Relaxed surfaces of ZnS2Sn (P63mc)

Miller indices refer to the conventional cell with roughly a = 3.9 Å, c = 13.7 Å. A slab's termination, or an adsorbate's site, needn't be the most stable one. Unless it was free, the lattice is the bulk crystal's, which may come from another functional.

A (11-23) slab (24 S, 12 Sn and 12 Zn atoms), relaxed in r2SCAN with the first 20 atoms held:
48
Lattice="6.6986 0 0 3.3493 15.4708 0 0 0 25.8535" pbc="T T F"
S 8.931 11.22 10.725
S 3.349 6.734 10.997
Zn 6.699 11.863 10.985
Sn 7.815 8.084 11.543
S 4.466 3.122 11.622
Zn 6.699 3.765 11.882
S 6.699 14.106 11.893
Sn 8.931 15.457 12.439
S 5.582 10.495 12.518
S 6.699 6.008 12.789
Zn 3.349 11.138 12.778
Sn 4.466 7.359 13.336
S 1.116 2.397 13.414
Zn 3.349 3.04 13.674
S 3.349 13.381 13.685
Sn 5.582 14.732 14.232
S 2.233 9.77 14.31
S 3.349 5.283 14.582
Zn 6.699 10.412 14.571
Sn 7.815 6.634 15.128
S 8.987 13.202 7.334
Sn 5.779 0.239 7.813
S 3.172 0.14 8.18
S 4.445 5.07 8.167
Zn 6.875 13.331 8.162
Sn 4.311 7.628 8.673
Zn 6.518 5.262 9.046
S 5.558 11.766 8.982
S 6.876 7.508 9.211
Zn 3.424 12.553 9.281
S 1.152 3.682 9.88
Zn 3.318 4.489 10.13
S 3.394 14.896 10.193
Sn 2.307 0.776 10.488
S 4.448 1.615 15.171
Zn 6.702 2.135 15.428
S 6.625 12.658 15.552
Zn 3.814 10.193 15.891
Sn 8.907 13.926 16.01
S 5.663 8.958 16.06
S 6.578 4.421 16.35
Zn 2.947 1.916 16.816
Sn 4.347 5.769 16.936
S 1.11 0.634 17.012
S 3.422 12.024 17.282
Sn 5.455 13.48 17.742
S 3.212 3.726 18.162
Sn 1.242 5.287 18.339
